Relaxed surfaces of WOs2Ir (Cmcm)

Miller indices refer to the conventional cell with roughly a = 5.5 Å, b = 9.5 Å, c = 4.4 Å. A slab's termination, or an adsorbate's site, needn't be the most stable one. Unless it was free, the lattice is the bulk crystal's, which may come from another functional.

A (001) slab (4 Ir, 8 Os and 4 W atoms), relaxed in RPBE:
16
Lattice="5.5654 0 0 -2.7688 4.8277 0 0 0 21.3755" pbc="T T F"
Os 1.332 0.772 7.431
Ir -0.002 3.225 7.426
Os 2.79 3.288 7.431
W 4.195 0.794 7.48
Os 0.019 1.564 9.549
W -1.401 4.035 9.526
Os 1.449 4.033 9.549
Ir 2.786 1.61 9.617
Os 1.347 0.795 11.827
W 4.198 0.792 11.849
Ir 0.011 3.218 11.759
Os 2.777 3.264 11.827
Os 0.007 1.54 13.944
Ir 2.798 1.603 13.95
W -1.398 4.034 13.896
Os 1.464 4.056 13.944

A (001) slab with N added as an adsorbate (12 Ir, 1 N, 24 Os and 12 W atoms), relaxed in RPBE with the first 24 atoms held:
49
Lattice="-8.3342 4.8277 0 -0.0278 -9.6555 0 0 0 21.3755" pbc="T T F"
Os -2.803 -6.367 6.181
Ir -0.029 -6.431 6.176
Os -7.03 -4.056 6.181
Os -1.464 -4.056 6.181
W -4.167 -4.034 6.23
Ir -2.798 -1.603 6.176
Os -5.572 -1.54 6.181
Os -0.007 -1.54 6.181
W -6.936 0.794 6.23
Os -4.233 0.772 6.181
W -1.371 0.794 6.23
Ir -5.567 3.225 6.176
Os -4.144 -5.622 8.299
W -1.429 -5.62 8.276
Os -8.343 -3.264 8.299
Os -2.777 -3.264 8.299
Os -6.913 -0.795 8.299
W -4.198 -0.792 8.276
Os -1.347 -0.795 8.299
Os -5.546 1.564 8.299
W -6.966 4.035 8.276
Ir -5.576 -3.218 8.367
Ir -0.011 -3.218 8.367
Ir -2.779 1.61 8.367
Ir -0.019 -6.437 10.473
Ir -2.779 -1.608 10.504
Ir -5.553 3.211 10.504
W -1.394 -8.859 10.601
Os -2.812 -6.398 10.587
Os -7.02 -4.028 10.597
W -4.157 -4.039 10.586
Os -1.442 -4.033 10.587
Os -5.592 -1.562 10.597
Os -0.018 -1.561 10.562
W -6.936 0.789 10.601
Os -4.22 0.793 10.562
W -6.976 -5.626 12.642
W -4.183 -0.805 12.641
Os -4.142 -5.601 12.698
W -1.494 -5.582 12.726
Ir -5.516 -3.252 12.685
Os -2.795 -3.275 12.699
Os -1.338 -0.77 12.687
Os -5.563 1.544 12.687
Ir -2.82 1.572 12.684
Ir -8.332 1.665 12.684
Os -8.354 -3.344 12.765
Os -6.849 -0.745 12.765
N -8.344 -1.614 13.739

A (001) slab with N added as an adsorbate (12 Ir, 1 N, 24 Os and 12 W atoms), relaxed in RPBE with the first 24 atoms held:
49
Lattice="-8.3342 4.8277 0 -0.0278 -9.6555 0 0 0 21.3755" pbc="T T F"
Os -2.803 -6.367 6.181
Ir -0.029 -6.431 6.176
Os -7.03 -4.056 6.181
Os -1.464 -4.056 6.181
W -4.167 -4.034 6.23
Ir -2.798 -1.603 6.176
Os -5.572 -1.54 6.181
Os -0.007 -1.54 6.181
W -6.936 0.794 6.23
Os -4.233 0.772 6.181
W -1.371 0.794 6.23
Ir -5.567 3.225 6.176
Os -4.144 -5.622 8.299
W -1.429 -5.62 8.276
Os -8.343 -3.264 8.299
Os -2.777 -3.264 8.299
Os -6.913 -0.795 8.299
W -4.198 -0.792 8.276
Os -1.347 -0.795 8.299
Os -5.546 1.564 8.299
W -6.966 4.035 8.276
Ir -5.576 -3.218 8.367
Ir -0.011 -3.218 8.367
Ir -2.779 1.61 8.367
Ir -0.019 -6.446 10.522
Ir -2.78 -1.604 10.522
Ir -5.545 3.212 10.525
Os -2.81 -6.411 10.577
Os -7.007 -4.028 10.568
W -4.157 -4.037 10.592
Os -1.436 -4.015 10.572
Os -5.594 -1.585 10.572
Os -0.019 -1.574 10.568
W -6.928 0.787 10.592
Os -4.198 0.8 10.577
W -1.366 0.791 10.556
W -1.431 -5.538 12.639
W -4.27 -0.831 12.639
W -6.882 3.987 12.617
Os -4.13 -5.606 12.697
Ir -5.566 -3.251 12.712
Os -2.806 -3.268 12.696
Os -8.308 -3.2 12.727
Os -1.385 -0.857 12.727
Os -6.923 -0.768 12.696
Os -5.553 1.544 12.697
Ir -8.311 1.618 12.712
Ir -2.797 1.62 12.763
N -1.305 0.756 13.798

A (001) slab with O added as an adsorbate (12 Ir, 1 O, 24 Os and 12 W atoms), relaxed in RPBE with the first 24 atoms held:
49
Lattice="-8.3342 4.8277 0 -0.0278 -9.6555 0 0 0 21.3755" pbc="T T F"
Os -2.803 -6.367 6.181
Ir -0.029 -6.431 6.176
Os -7.03 -4.056 6.181
Os -1.464 -4.056 6.181
W -4.167 -4.034 6.23
Ir -2.798 -1.603 6.176
Os -5.572 -1.54 6.181
Os -0.007 -1.54 6.181
W -6.936 0.794 6.23
Os -4.233 0.772 6.181
W -1.371 0.794 6.23
Ir -5.567 3.225 6.176
Os -4.144 -5.622 8.299
W -1.429 -5.62 8.276
Os -8.343 -3.264 8.299
Os -2.777 -3.264 8.299
Os -6.913 -0.795 8.299
W -4.198 -0.792 8.276
Os -1.347 -0.795 8.299
Os -5.546 1.564 8.299
W -6.966 4.035 8.276
Ir -5.576 -3.218 8.367
Ir -0.011 -3.218 8.367
Ir -2.779 1.61 8.367
Ir -0.022 -6.435 10.475
Ir -2.784 -1.609 10.499
Ir -5.554 3.215 10.499
W -1.392 -8.859 10.608
Os -2.815 -6.391 10.588
Os -7.028 -4.025 10.603
W -4.159 -4.038 10.589
Os -1.45 -4.034 10.588
Os -5.598 -1.556 10.603
Os -0.021 -1.563 10.563
W -6.935 0.787 10.608
Os -4.22 0.796 10.563
W -6.992 -5.619 12.651
Os -4.125 -5.601 12.704
W -1.482 -5.589 12.711
Os -2.787 -3.29 12.703
Ir -5.527 -3.246 12.687
W -4.198 -0.795 12.651
Os -1.322 -0.769 12.692
Os -5.556 1.529 12.692
Ir -2.81 1.577 12.685
Ir -8.332 1.653 12.685
Os -0.024 -8.195 12.763
Os -6.83 -0.73 12.764
O -0.053 -6.417 13.868

A (001) slab with O added as an adsorbate (12 Ir, 1 O, 24 Os and 12 W atoms), relaxed in RPBE with the first 24 atoms held:
49
Lattice="-8.3342 4.8277 0 -0.0278 -9.6555 0 0 0 21.3755" pbc="T T F"
Os -2.803 -6.367 6.181
Ir -0.029 -6.431 6.176
Os -7.03 -4.056 6.181
Os -1.464 -4.056 6.181
W -4.167 -4.034 6.23
Ir -2.798 -1.603 6.176
Os -5.572 -1.54 6.181
Os -0.007 -1.54 6.181
W -6.936 0.794 6.23
Os -4.233 0.772 6.181
W -1.371 0.794 6.23
Ir -5.567 3.225 6.176
Os -4.144 -5.622 8.299
W -1.429 -5.62 8.276
Os -8.343 -3.264 8.299
Os -2.777 -3.264 8.299
Os -6.913 -0.795 8.299
W -4.198 -0.792 8.276
Os -1.347 -0.795 8.299
Os -5.546 1.564 8.299
W -6.966 4.035 8.276
Ir -5.576 -3.218 8.367
Ir -0.011 -3.218 8.367
Ir -2.779 1.61 8.367
Ir -5.576 -6.436 10.516
Ir -8.339 -1.617 10.486
Ir -2.784 -1.616 10.516
W -1.387 -8.862 10.588
Os -2.814 -6.396 10.574
Os -7.014 -4.035 10.57
W -4.166 -4.034 10.605
Os -1.445 -4.033 10.574
Os -5.582 -1.564 10.57
Os -0.02 -1.563 10.575
W -6.93 0.784 10.588
Os -4.219 0.795 10.575
W -6.986 -5.61 12.644
W -4.202 -0.804 12.644
Os -0.03 -8.112 12.696
Os -4.148 -5.616 12.723
W -1.448 -5.609 12.714
Os -2.785 -3.264 12.723
Ir -5.603 -3.202 12.692
Os -6.905 -0.766 12.696
Os -1.328 -0.778 12.691
Os -5.551 1.539 12.691
Ir -8.295 1.618 12.681
Ir -2.762 1.563 12.681
O -2.717 -4.874 14.113
